Relaxed point defects in PbTi2O5 (Pmmn)

Each is one defect in a periodic cell, named by the atoms that it adds and removes. Nearby atoms may have rearranged, and its site needn't be the most stable one. Unless it was free, the lattice is the bulk crystal's, which may come from another functional.

Ti in place of one O atom (O59Pb12Ti25, charge +2, atomic moments summing to 1.7 μB), loosely relaxed in r2SCAN:
96
Lattice="0 0 10.1426 11.2311 0 0 0 11.5858 0" pbc="T T T"
Ti 0.938 5.282 0.062
O 4.666 7.178 0.247
O 8.431 7.183 0.245
O 4.598 10.248 0.333
O 8.488 10.245 0.331
O 0.949 10.387 0.324
Pb 0.935 2.294 0.642
Pb 4.734 2.764 0.624
Pb 8.37 2.762 0.622
Ti 4.679 6.875 1.941
Ti 8.422 6.876 1.94
Ti 8.43 10.45 2.045
Ti 0.938 10.493 2.041
Ti 4.669 10.45 2.047
O 0.936 4.873 2.165
Ti 0.937 6.912 2.229
O 2.807 2.774 2.364
O 6.555 2.817 2.353
O 10.294 2.773 2.366
O 4.682 4.881 2.396
O 8.424 4.884 2.393
O 2.804 6.599 2.545
O 6.551 6.623 2.504
O 10.299 6.604 2.542
O 0.934 0.847 2.571
O 4.688 0.828 2.563
O 8.413 0.824 2.563
O 0.939 8.722 2.645
O 6.549 10.691 2.602
O 10.293 10.712 2.647
O 4.648 8.644 2.666
O 8.448 8.644 2.666
O 2.81 10.714 2.658
Ti 2.822 4.603 2.922
Ti 10.282 4.604 2.92
Ti 6.554 4.657 2.972
Ti 6.551 1.063 3.149
Ti 2.841 1.06 3.187
Ti 10.258 1.058 3.185
Pb 6.553 8.642 4.425
Pb 2.843 8.669 4.489
Pb 10.264 8.67 4.487
O 2.738 4.437 4.621
O 10.365 4.438 4.619
O 6.561 4.462 4.676
O 6.553 1.394 4.841
O 2.813 1.37 4.884
O 10.284 1.365 4.883
O 4.658 10.247 5.299
O 8.433 10.246 5.299
O 0.943 10.274 5.303
O 0.931 7.091 5.378
O 4.746 7.152 5.389
O 8.365 7.156 5.389
Pb 0.937 2.902 5.65
Pb 4.711 2.994 5.681
Pb 8.399 2.999 5.681
Ti 0.937 10.539 6.997
Ti 4.678 10.532 6.995
Ti 8.421 10.532 6.994
Ti 0.937 6.98 7.094
Ti 4.706 6.96 7.095
Ti 8.398 6.962 7.096
O 4.685 0.924 7.448
O 0.935 0.926 7.478
O 8.417 0.92 7.452
O 2.789 3.006 7.504
O 6.554 2.97 7.466
O 10.312 3.005 7.511
O 4.721 4.995 7.619
O 8.385 4.997 7.61
O 2.831 6.66 7.563
O 10.272 6.668 7.579
O 2.809 10.774 7.587
O 6.549 10.766 7.574
O 10.295 10.773 7.576
O 0.939 8.748 7.702
O 6.552 6.74 7.756
O 4.633 8.762 7.756
O 8.465 8.764 7.761
Ti 2.821 1.146 8.035
Ti 10.281 1.144 8.035
Ti 6.551 1.143 8.051
O 0.935 5.122 8.083
Ti 6.554 4.736 8.231
Ti 2.883 4.76 8.186
Ti 10.22 4.762 8.19
Pb 6.541 8.737 9.504
Pb 2.844 8.824 9.535
Pb 10.237 8.817 9.531
O 10.245 1.243 9.758
O 2.857 1.253 9.758
O 6.551 1.313 9.773
O 6.566 4.41 9.924
O 2.74 4.602 10.009
O 10.367 4.602 10.012

Ti in place of one O atom (O59Pb12Ti25, charge +4), loosely relaxed in r2SCAN:
96
Lattice="0 0 10.1426 11.2311 0 0 0 11.5858 0" pbc="T T T"
Ti 0.937 5.194 0.191
O 0.938 10.449 0.226
O 4.642 7.176 0.294
O 8.447 7.179 0.293
O 4.589 10.22 0.265
O 8.498 10.217 0.264
Pb 0.935 2.273 0.624
Pb 4.758 2.786 0.642
Pb 8.349 2.785 0.639
Ti 0.936 10.536 1.939
Ti 4.676 6.888 1.99
Ti 8.424 6.889 1.989
Ti 4.669 10.462 1.981
Ti 8.428 10.46 1.98
O 0.936 4.877 2.151
O 6.554 2.832 2.348
O 2.8 2.791 2.35
O 10.3 2.79 2.353
O 4.689 4.884 2.437
O 8.416 4.887 2.436
Ti 0.937 6.926 2.446
O 0.94 8.717 2.438
O 4.69 0.833 2.519
O 8.41 0.83 2.516
O 0.933 0.871 2.503
O 6.55 6.638 2.543
O 6.548 10.698 2.539
O 2.805 6.591 2.64
O 10.299 6.596 2.637
O 2.802 10.725 2.59
O 10.299 10.721 2.585
O 4.636 8.681 2.661
O 8.46 8.681 2.663
Ti 2.853 4.59 2.972
Ti 10.252 4.592 2.97
Ti 6.553 4.665 3.016
Ti 2.851 1.061 3.147
Ti 6.551 1.062 3.116
Ti 10.248 1.059 3.146
Pb 6.551 8.695 4.414
Pb 2.893 8.779 4.489
Pb 10.21 8.78 4.486
O 2.744 4.389 4.663
O 6.56 4.422 4.719
O 10.365 4.392 4.661
O 2.822 1.343 4.848
O 10.275 1.339 4.847
O 6.556 1.385 4.813
O 0.942 7.091 5.19
O 4.752 7.184 5.336
O 8.354 7.186 5.335
O 0.939 10.335 5.307
O 4.66 10.281 5.349
O 8.438 10.276 5.348
Pb 0.936 2.818 5.614
Pb 4.728 2.943 5.688
Pb 8.383 2.943 5.688
Ti 0.937 6.968 6.923
Ti 4.699 6.94 7.033
Ti 8.405 6.94 7.032
Ti 0.937 10.528 7.006
Ti 4.682 10.522 7.05
Ti 8.418 10.521 7.049
O 2.804 6.559 7.394
O 10.302 6.562 7.394
O 0.935 0.916 7.499
O 4.672 0.918 7.515
O 8.432 0.914 7.514
O 6.557 2.95 7.501
O 2.729 3.031 7.575
O 10.374 3.03 7.581
O 0.937 8.684 7.589
O 2.801 10.759 7.642
O 6.55 10.753 7.62
O 10.302 10.755 7.639
O 4.7 4.976 7.663
O 8.406 4.979 7.66
O 6.551 6.702 7.69
O 4.592 8.714 7.747
O 8.503 8.714 7.75
Ti 2.811 1.126 8.08
Ti 6.552 1.134 8.111
Ti 10.291 1.124 8.081
Ti 6.554 4.724 8.241
Ti 2.892 4.758 8.194
Ti 10.213 4.759 8.195
O 0.937 5.225 8.278
Pb 6.548 8.645 9.505
Pb 2.881 8.833 9.521
Pb 10.214 8.835 9.519
O 2.825 1.232 9.802
O 10.274 1.225 9.803
O 6.555 1.318 9.831
O 6.561 4.43 9.935
O 2.759 4.758 10.019
O 10.344 4.762 10.018

Ti in place of one O atom (O59Pb12Ti25, charge +6), loosely relaxed in r2SCAN:
96
Lattice="0 0 10.1426 11.2311 0 0 0 11.5858 0" pbc="T T T"
Ti 0.937 5.067 0.176
O 0.937 10.213 0.249
O 4.558 10.173 0.168
O 8.532 10.17 0.168
O 4.622 7.153 0.402
O 8.468 7.155 0.401
Pb 0.937 2.353 0.643
Pb 4.775 2.899 0.623
Pb 8.337 2.899 0.621
Ti 0.936 10.459 1.94
Ti 4.677 10.496 1.877
Ti 8.422 10.495 1.876
O 0.936 5.084 2.092
Ti 4.665 6.933 2.108
Ti 8.434 6.933 2.108
O 0.934 0.861 2.324
O 2.714 2.848 2.299
O 10.389 2.848 2.302
O 6.555 2.911 2.315
O 4.681 0.877 2.405
O 8.422 0.874 2.402
O 6.549 10.753 2.403
O 4.689 4.911 2.509
O 8.414 4.915 2.509
O 6.549 6.675 2.636
O 0.939 8.671 2.628
O 2.807 10.729 2.556
O 10.294 10.726 2.553
O 2.787 6.625 2.734
O 10.315 6.63 2.73
O 4.639 8.771 2.675
O 8.456 8.771 2.677
Ti 2.853 1.083 3.032
Ti 6.552 1.109 2.999
Ti 10.248 1.081 3.031
Ti 2.864 4.621 2.986
Ti 10.24 4.623 2.984
Ti 6.552 4.706 3.099
Ti 0.936 6.963 3.13
Pb 6.551 8.799 4.424
Pb 3.004 9.044 4.532
Pb 10.098 9.044 4.528
O 2.831 1.306 4.735
O 10.264 1.303 4.734
O 6.555 1.378 4.706
O 2.683 4.377 4.666
O 10.423 4.383 4.664
O 6.556 4.384 4.791
O 0.94 7.034 4.982
O 4.779 7.229 5.247
O 8.326 7.232 5.247
O 0.94 10.43 5.352
O 4.722 10.371 5.465
O 8.381 10.368 5.464
Pb 0.935 2.727 5.559
Pb 4.737 2.832 5.671
Pb 8.37 2.833 5.67
Ti 0.936 6.913 6.823
Ti 4.698 6.912 6.929
Ti 8.404 6.912 6.929
Ti 0.936 10.508 7.054
O 2.773 6.48 7.216
O 10.329 6.484 7.218
Ti 4.695 10.502 7.182
Ti 8.406 10.501 7.181
O 0.935 0.879 7.527
O 6.556 2.891 7.488
O 0.936 8.577 7.463
O 8.448 0.886 7.649
O 2.704 2.986 7.585
O 10.396 2.986 7.588
O 4.687 4.952 7.617
O 8.417 4.955 7.615
O 6.55 6.661 7.59
O 4.657 0.889 7.65
O 4.574 8.638 7.737
O 8.521 8.637 7.74
O 2.786 10.719 7.723
O 10.316 10.715 7.722
O 6.55 10.731 7.76
Ti 2.891 4.723 8.111
Ti 10.212 4.725 8.114
Ti 2.784 1.095 8.156
Ti 6.553 1.12 8.213
Ti 10.32 1.094 8.157
Ti 6.553 4.695 8.159
O 0.936 5.254 8.278
Pb 6.549 8.483 9.51
Pb 2.914 8.73 9.528
Pb 10.182 8.73 9.527
O 2.688 1.229 9.885
O 10.42 1.225 9.886
O 6.557 1.377 9.925
O 6.559 4.46 9.863
O 2.74 4.759 9.961
O 10.364 4.761 9.962

Ti in place of one O atom (O59Pb12Ti25, charge +3, atomic moments summing to 0.9 μB), loosely relaxed in r2SCAN:
96
Lattice="0 0 10.1426 11.2311 0 0 0 11.5858 0" pbc="T T T"
Ti 0.938 5.253 0.128
O 4.665 7.182 0.249
O 8.432 7.189 0.246
O 4.596 10.247 0.321
O 8.486 10.245 0.318
O 0.953 10.395 0.314
Pb 0.934 2.279 0.648
Pb 4.749 2.748 0.64
Pb 8.356 2.746 0.637
Ti 4.681 6.872 1.942
Ti 8.421 6.874 1.939
Ti 4.669 10.449 2.037
Ti 8.429 10.448 2.035
Ti 0.938 10.496 2.032
O 0.935 4.862 2.191
Ti 0.937 6.905 2.28
O 2.805 2.777 2.366
O 6.555 2.812 2.351
O 10.296 2.777 2.368
O 4.683 4.876 2.405
O 8.423 4.878 2.399
O 6.551 6.621 2.503
O 4.69 0.829 2.551
O 8.409 0.825 2.552
O 0.934 0.85 2.57
O 2.804 6.588 2.559
O 10.299 6.592 2.558
O 0.937 8.72 2.622
O 6.548 10.688 2.595
O 10.291 10.713 2.635
O 4.643 8.644 2.659
O 8.453 8.645 2.659
O 2.811 10.714 2.651
Ti 10.27 4.6 2.95
Ti 2.834 4.598 2.952
Ti 6.555 4.658 2.976
Ti 6.55 1.055 3.147
Ti 2.846 1.057 3.183
Ti 10.253 1.054 3.181
Pb 6.554 8.646 4.416
Pb 2.852 8.688 4.487
Pb 10.255 8.688 4.484
O 2.748 4.429 4.649
O 10.354 4.431 4.648
O 6.564 4.45 4.681
O 6.551 1.391 4.84
O 2.826 1.362 4.882
O 10.272 1.356 4.88
O 0.945 10.283 5.3
O 4.658 10.255 5.3
O 8.431 10.255 5.3
O 0.929 7.096 5.353
O 4.754 7.151 5.383
O 8.36 7.157 5.383
Pb 0.938 2.874 5.62
Pb 4.726 2.977 5.671
Pb 8.389 2.981 5.671
Ti 0.937 10.536 6.995
Ti 4.68 10.533 6.995
Ti 8.418 10.533 6.995
Ti 0.935 6.984 7.066
Ti 4.709 6.961 7.085
Ti 8.396 6.962 7.085
O 0.935 0.928 7.478
O 4.68 0.931 7.458
O 8.422 0.926 7.463
O 2.764 3.027 7.51
O 6.556 2.971 7.477
O 10.337 3.024 7.521
O 2.824 6.618 7.513
O 10.279 6.631 7.533
O 4.709 4.983 7.649
O 8.398 4.986 7.635
O 2.807 10.779 7.598
O 6.548 10.772 7.573
O 10.297 10.774 7.589
O 6.552 6.717 7.743
O 0.942 8.738 7.686
O 4.62 8.756 7.746
O 8.475 8.758 7.752
Ti 2.82 1.139 8.038
Ti 10.283 1.135 8.04
Ti 6.551 1.144 8.062
O 0.933 5.134 8.12
Ti 6.556 4.729 8.245
Ti 2.895 4.754 8.164
Ti 10.211 4.756 8.17
Pb 6.541 8.729 9.51
Pb 2.859 8.844 9.538
Pb 10.219 8.839 9.532
O 10.248 1.24 9.759
O 2.857 1.255 9.756
O 6.55 1.312 9.785
O 6.569 4.41 9.935
O 2.755 4.717 9.969
O 10.347 4.718 9.972

Ti in place of one O atom (O59Pb12Ti25, charge +5, atomic moments summing to 0.8 μB), loosely relaxed in r2SCAN:
96
Lattice="0 0 10.1426 11.2311 0 0 0 11.5858 0" pbc="T T T"
Ti 0.938 5.279 0.159
O 4.568 10.162 0.177
O 8.523 10.159 0.176
O 0.937 10.234 0.273
O 4.622 7.164 0.401
O 8.469 7.167 0.4
Pb 0.935 2.343 0.587
Pb 4.758 2.886 0.618
Pb 8.351 2.887 0.616
Ti 4.677 10.495 1.883
Ti 8.422 10.495 1.882
Ti 0.936 10.463 1.97
Ti 4.662 6.928 2.106
Ti 8.438 6.929 2.105
O 0.936 5.076 2.151
O 2.746 2.841 2.309
O 10.357 2.841 2.312
O 6.555 2.906 2.313
O 0.934 0.839 2.411
O 4.681 0.87 2.41
O 8.422 0.867 2.407
O 6.55 10.747 2.41
O 4.686 4.916 2.503
O 8.419 4.919 2.502
O 6.55 6.675 2.632
O 0.94 8.674 2.649
O 2.816 10.72 2.569
O 10.286 10.717 2.566
O 2.796 6.636 2.735
O 10.308 6.64 2.731
O 4.643 8.767 2.683
O 8.454 8.767 2.684
Ti 2.841 1.084 3.049
Ti 6.552 1.108 3
Ti 10.259 1.082 3.049
Ti 2.847 4.614 2.982
Ti 10.257 4.616 2.98
Ti 6.553 4.702 3.084
Ti 0.937 6.948 3.124
Pb 6.552 8.78 4.417
Pb 3.002 9.026 4.528
Pb 10.101 9.025 4.525
O 6.555 1.381 4.705
O 2.679 4.371 4.666
O 10.427 4.376 4.664
O 2.836 1.318 4.754
O 10.26 1.315 4.754
O 6.556 4.39 4.777
O 0.941 7.01 4.982
O 4.779 7.218 5.247
O 8.326 7.22 5.247
O 8.375 10.348 5.449
O 0.94 10.441 5.35
O 4.729 10.352 5.449
Pb 0.935 2.731 5.595
Pb 4.73 2.847 5.67
Pb 8.376 2.849 5.669
Ti 0.936 6.907 6.825
Ti 4.698 6.905 6.932
Ti 8.404 6.906 6.932
Ti 0.936 10.514 7.053
O 2.78 6.498 7.228
O 10.322 6.502 7.23
Ti 4.699 10.49 7.166
Ti 8.402 10.489 7.165
O 6.556 2.895 7.482
O 0.937 8.581 7.457
O 0.934 0.871 7.568
O 4.675 0.878 7.597
O 8.428 0.875 7.595
O 2.724 2.982 7.603
O 10.377 2.982 7.608
O 4.688 4.955 7.605
O 8.417 4.958 7.604
O 6.55 6.666 7.596
O 4.581 8.633 7.738
O 8.515 8.633 7.74
O 2.796 10.707 7.701
O 10.306 10.704 7.7
O 6.55 10.714 7.759
Ti 2.883 4.73 8.131
Ti 10.22 4.731 8.134
Ti 2.812 1.086 8.151
Ti 6.552 1.116 8.189
Ti 10.289 1.085 8.152
Ti 6.553 4.698 8.156
O 0.936 5.242 8.213
Pb 6.549 8.492 9.51
Pb 2.907 8.73 9.529
Pb 10.19 8.73 9.527
O 2.825 1.194 9.867
O 10.273 1.191 9.868
O 6.555 1.373 9.901
O 6.559 4.469 9.858
O 2.744 4.819 9.957
O 10.361 4.821 9.958

Ti in place of one Pb atom (O60Pb11Ti25, charge +2), loosely relaxed in r2SCAN:
96
Lattice="0 0 10.1426 11.2311 0 0 0 11.5858 0" pbc="T T T"
O 4.653 7.108 0.302
O 8.409 7.112 0.3
O 0.923 7.158 0.311
O 0.924 10.218 0.305
O 4.653 10.27 0.298
O 8.409 10.266 0.296
Ti 0.921 2.897 0.558
Pb 4.738 2.9 0.594
Pb 8.334 2.901 0.591
Ti 0.922 6.928 2.014
Ti 4.667 6.896 2.004
Ti 8.403 6.898 2.002
Ti 0.922 10.455 2.008
Ti 4.667 10.486 1.999
Ti 8.403 10.484 1.997
O 2.426 2.9 2.083
O 10.643 2.9 2.083
O 6.535 2.899 2.235
O 0.918 0.794 2.409
O 4.648 0.942 2.367
O 8.422 0.942 2.361
O 4.648 4.855 2.371
O 8.421 4.855 2.366
O 0.919 5.006 2.424
O 2.813 6.648 2.576
O 6.536 6.61 2.608
O 10.259 6.648 2.571
O 2.812 10.736 2.57
O 10.26 10.736 2.565
O 6.536 10.772 2.601
O 0.92 8.693 2.74
O 4.711 8.692 2.682
O 8.363 8.692 2.679
Ti 2.76 1.13 2.913
Ti 10.305 1.13 2.911
Ti 2.761 4.668 2.92
Ti 10.306 4.667 2.917
Ti 6.537 1.118 2.993
Ti 6.537 4.677 2.997
Pb 2.794 8.692 4.494
Pb 10.262 8.694 4.493
O 2.813 1.444 4.599
O 10.248 1.443 4.597
O 2.817 4.348 4.605
O 10.245 4.35 4.602
Pb 6.525 8.692 4.55
O 6.542 1.401 4.689
O 6.541 4.39 4.693
O 0.921 7.161 5.381
O 0.921 10.22 5.386
Pb 0.913 2.894 5.544
O 4.642 7.096 5.48
O 8.427 7.096 5.484
O 4.645 10.284 5.486
O 8.425 10.285 5.49
Pb 4.659 2.894 5.681
Pb 8.403 2.894 5.677
Ti 0.92 6.899 7.08
Ti 0.921 10.477 7.085
Ti 4.641 6.872 7.182
Ti 8.429 6.873 7.185
Ti 4.642 10.504 7.188
Ti 8.429 10.503 7.191
O 0.921 0.902 7.421
O 2.777 2.894 7.443
O 10.296 2.894 7.448
O 0.921 4.888 7.416
O 6.538 2.894 7.505
O 6.533 6.602 7.707
O 6.534 10.774 7.714
O 4.613 0.891 7.781
O 8.462 0.887 7.789
O 4.613 4.899 7.775
O 8.463 4.903 7.784
O 2.747 6.591 7.752
O 10.324 6.595 7.751
O 0.921 8.687 7.761
O 4.64 8.687 7.806
O 8.424 8.687 7.81
O 2.748 10.785 7.756
O 10.325 10.782 7.755
Ti 6.538 1.122 8.227
Ti 2.686 1.16 8.205
Ti 10.387 1.16 8.208
Ti 2.685 4.629 8.201
Ti 10.388 4.631 8.204
Ti 6.538 4.669 8.221
Pb 2.761 8.684 9.565
Pb 6.534 8.687 9.572
Pb 10.311 8.686 9.566
O 6.535 1.394 9.941
O 2.219 1.599 9.869
O 10.852 1.596 9.872
O 2.217 4.195 9.865
O 10.851 4.197 9.868
O 6.536 4.403 9.936

Ti in place of one Pb atom (O60Pb11Ti25, charge +1, atomic moments summing to 0.9 μB), loosely relaxed in r2SCAN:
96
Lattice="0 0 10.1426 11.2311 0 0 0 11.5858 0" pbc="T T T"
O 4.646 7.104 0.292
O 8.414 7.109 0.292
O 0.921 7.165 0.325
O 0.923 10.211 0.318
O 4.648 10.272 0.287
O 8.413 10.268 0.287
Ti 0.926 2.897 0.543
Pb 4.709 2.9 0.593
Pb 8.363 2.905 0.589
Ti 0.923 6.915 2.027
Ti 4.665 6.894 1.996
Ti 8.406 6.896 1.995
Ti 0.923 10.467 2.019
Ti 4.666 10.488 1.99
Ti 8.406 10.487 1.99
O 2.558 2.901 2.138
O 10.514 2.9 2.134
O 6.536 2.9 2.241
O 0.921 0.814 2.443
O 4.657 0.926 2.363
O 8.415 0.923 2.362
O 4.657 4.872 2.372
O 8.415 4.873 2.365
O 0.921 4.984 2.457
O 6.535 6.623 2.598
O 2.814 6.65 2.576
O 10.259 6.652 2.571
O 2.814 10.733 2.569
O 10.26 10.731 2.564
O 6.535 10.76 2.592
O 0.921 8.693 2.74
O 4.708 8.693 2.671
O 8.364 8.692 2.674
Ti 2.779 1.143 2.937
Ti 10.292 1.142 2.932
Ti 2.78 4.654 2.946
Ti 10.293 4.654 2.939
Ti 6.537 1.12 2.987
Ti 6.537 4.678 2.993
Pb 2.801 8.694 4.483
Pb 6.528 8.693 4.531
Pb 10.256 8.694 4.481
O 2.833 1.437 4.631
O 10.228 1.436 4.625
O 2.833 4.355 4.639
O 10.226 4.354 4.631
O 6.535 1.389 4.682
O 6.537 4.403 4.688
O 0.917 7.171 5.369
O 0.921 10.212 5.375
O 4.645 7.1 5.476
O 8.418 7.102 5.476
O 4.648 10.281 5.481
O 8.415 10.281 5.483
Pb 0.914 2.892 5.582
Pb 4.655 2.893 5.687
Pb 8.407 2.893 5.685
Ti 0.919 6.902 7.069
Ti 0.921 10.475 7.076
Ti 4.641 6.875 7.179
Ti 8.426 6.876 7.179
Ti 4.643 10.5 7.185
Ti 8.426 10.501 7.186
O 0.921 0.889 7.414
O 2.792 2.895 7.431
O 10.276 2.891 7.435
O 0.918 4.901 7.405
O 6.536 2.894 7.525
O 2.746 6.612 7.739
O 6.534 6.618 7.715
O 10.321 6.615 7.741
O 2.75 10.763 7.747
O 6.534 10.758 7.724
O 10.323 10.762 7.744
O 4.624 0.876 7.755
O 8.45 0.875 7.764
O 4.623 4.914 7.756
O 8.449 4.915 7.753
O 0.919 8.687 7.763
O 4.645 8.686 7.811
O 8.419 8.687 7.813
Ti 6.538 1.118 8.233
Ti 2.695 1.152 8.197
Ti 10.384 1.152 8.203
Ti 2.689 4.636 8.192
Ti 10.381 4.637 8.195
Ti 6.536 4.673 8.227
Pb 2.758 8.687 9.554
Pb 6.533 8.686 9.557
Pb 10.309 8.684 9.555
O 6.535 1.381 9.942
O 2.318 1.531 9.861
O 10.776 1.534 9.863
O 2.3 4.258 9.854
O 10.765 4.263 9.858
O 6.539 4.417 9.937

Pb in place of one O atom (O59Pb13Ti24, charge +2), loosely relaxed in r2SCAN:
96
Lattice="0 0 10.1426 11.2311 0 0 0 11.5858 0" pbc="T T T"
Pb 0.939 6.201 0.148
O 4.595 10.171 0.11
O 8.496 10.167 0.108
O 0.936 10.181 0.202
O 4.542 7.092 0.452
O 8.554 7.094 0.454
Pb 0.936 2.797 0.645
Pb 4.696 3.11 0.626
Pb 8.406 3.109 0.624
Ti 4.671 10.511 1.809
Ti 8.43 10.51 1.807
Ti 0.936 10.46 1.904
Ti 4.653 6.925 2.161
Ti 8.447 6.926 2.162
O 4.655 0.889 2.28
O 8.449 0.887 2.277
O 6.556 2.995 2.277
O 6.55 10.757 2.286
O 0.934 0.881 2.365
O 2.796 2.97 2.436
O 10.305 2.97 2.444
O 2.807 10.736 2.488
O 10.295 10.733 2.485
O 4.696 4.943 2.563
O 8.409 4.947 2.569
O 0.941 8.692 2.612
O 6.55 6.708 2.67
O 4.648 8.799 2.666
O 8.451 8.8 2.669
Ti 6.552 1.132 2.788
O 2.843 6.617 2.891
O 10.264 6.62 2.887
Ti 2.819 1.118 2.952
Ti 10.283 1.116 2.953
Ti 0.936 6.865 3.07
Ti 6.552 4.719 3.159
Ti 2.882 4.643 3.342
Ti 10.222 4.644 3.346
O 0.936 4.891 3.329
Pb 6.55 8.847 4.415
O 6.554 1.231 4.492
Pb 2.955 9.073 4.49
Pb 10.147 9.073 4.49
O 2.848 1.239 4.665
O 10.247 1.234 4.665
O 6.554 4.326 4.836
O 3.108 4.312 5.018
O 9.998 4.318 5.023
O 0.944 7.166 5.015
O 4.802 7.242 5.222
O 8.306 7.247 5.223
O 0.942 10.46 5.338
O 4.73 10.361 5.535
O 8.373 10.357 5.536
Pb 0.938 2.671 5.64
Pb 4.751 2.634 5.692
Pb 8.355 2.632 5.69
Ti 0.936 6.885 6.807
Ti 4.698 6.861 6.899
Ti 8.403 6.861 6.899
O 0.935 4.87 7.127
Ti 0.936 10.497 7.056
O 2.807 6.589 7.267
O 10.296 6.592 7.266
Ti 4.707 10.456 7.255
Ti 8.393 10.454 7.256
O 2.811 2.788 7.435
O 10.287 2.785 7.434
O 4.696 4.899 7.457
O 8.404 4.903 7.454
O 0.938 8.648 7.47
O 0.935 0.842 7.611
O 6.554 2.795 7.584
O 6.55 6.634 7.573
O 2.794 10.681 7.743
O 10.308 10.678 7.742
O 4.689 0.801 7.786
O 8.414 0.797 7.785
Ti 2.786 4.649 7.807
Ti 10.313 4.647 7.797
O 4.646 8.591 7.761
O 8.451 8.59 7.764
O 6.55 10.665 7.867
Ti 6.55 4.657 8.056
Ti 2.799 1.068 8.252
Ti 10.303 1.066 8.251
Ti 6.552 1.07 8.377
Pb 2.856 8.714 9.421
Pb 10.241 8.712 9.42
O 10.548 4.657 9.539
Pb 6.549 8.408 9.52
O 2.561 4.647 9.553
O 6.549 4.545 9.778
O 2.732 1.37 9.948
O 10.373 1.369 9.948
O 6.562 1.426 10.071

Pb in place of one O atom (O59Pb13Ti24, charge +4), loosely relaxed in r2SCAN:
96
Lattice="0 0 10.1426 11.2311 0 0 0 11.5858 0" pbc="T T T"
O 0.939 10.239 0.242
O 4.615 10.19 0.166
O 8.476 10.187 0.164
Pb 0.938 6.029 0.268
O 4.573 7.123 0.415
O 8.525 7.126 0.415
Pb 0.934 2.569 0.592
Pb 4.732 2.965 0.607
Pb 8.373 2.967 0.605
Ti 0.937 10.478 1.941
Ti 4.688 10.514 1.873
Ti 8.413 10.513 1.872
Ti 4.654 6.934 2.122
Ti 8.448 6.935 2.122
O 6.555 2.95 2.308
O 0.934 0.854 2.39
O 4.677 0.884 2.36
O 8.426 0.881 2.358
O 2.772 2.904 2.364
O 10.33 2.903 2.368
O 6.55 10.755 2.406
O 4.679 4.949 2.547
O 0.936 5.034 2.526
O 8.427 4.952 2.546
O 2.819 10.725 2.534
O 10.285 10.722 2.531
O 6.551 6.697 2.64
O 0.941 8.688 2.641
O 4.655 8.78 2.686
O 8.444 8.781 2.688
O 2.789 6.652 2.766
O 10.315 6.656 2.766
Ti 6.552 1.127 2.941
Ti 2.828 1.1 3
Ti 10.273 1.098 2.999
Ti 2.852 4.631 3.126
Ti 10.252 4.633 3.126
Ti 6.553 4.718 3.114
Ti 0.937 6.964 3.201
Pb 6.552 8.748 4.43
Pb 3.009 9.088 4.519
Pb 10.096 9.089 4.517
O 6.555 1.322 4.646
O 2.846 1.265 4.706
O 10.248 1.261 4.706
O 2.787 4.365 4.821
O 6.558 4.392 4.8
O 10.314 4.368 4.82
O 0.944 7.057 5.029
O 4.703 7.22 5.283
O 8.396 7.222 5.283
O 0.941 10.41 5.393
O 4.763 10.341 5.462
O 8.342 10.338 5.462
Pb 0.934 2.697 5.639
Pb 4.719 2.768 5.668
Pb 8.385 2.77 5.667
Ti 0.936 6.87 6.838
Ti 4.676 6.88 6.967
Ti 8.424 6.881 6.966
Ti 0.937 10.462 7.101
Ti 4.724 10.474 7.185
Ti 8.378 10.473 7.185
O 0.935 4.927 7.367
O 2.762 6.594 7.431
O 10.339 6.597 7.428
O 2.8 2.831 7.485
O 6.554 2.839 7.482
O 10.3 2.832 7.49
O 4.668 4.918 7.491
O 8.434 4.921 7.492
O 0.937 8.576 7.549
O 0.934 0.81 7.637
O 6.549 6.643 7.575
O 4.691 0.826 7.651
O 8.412 0.823 7.651
O 2.817 10.663 7.729
O 10.287 10.66 7.728
O 4.641 8.629 7.773
O 8.457 8.629 7.776
O 6.55 10.686 7.811
Ti 2.798 4.645 7.942
Ti 10.304 4.647 7.944
Ti 6.551 4.671 8.065
Ti 2.815 1.049 8.202
Ti 10.286 1.048 8.203
Ti 6.552 1.098 8.25
Pb 6.551 8.465 9.524
Pb 2.931 8.794 9.485
Pb 10.17 8.795 9.484
O 2.559 4.644 9.705
O 10.543 4.65 9.706
O 6.549 4.49 9.773
O 2.826 1.268 9.909
O 10.271 1.266 9.91
O 6.555 1.414 9.954
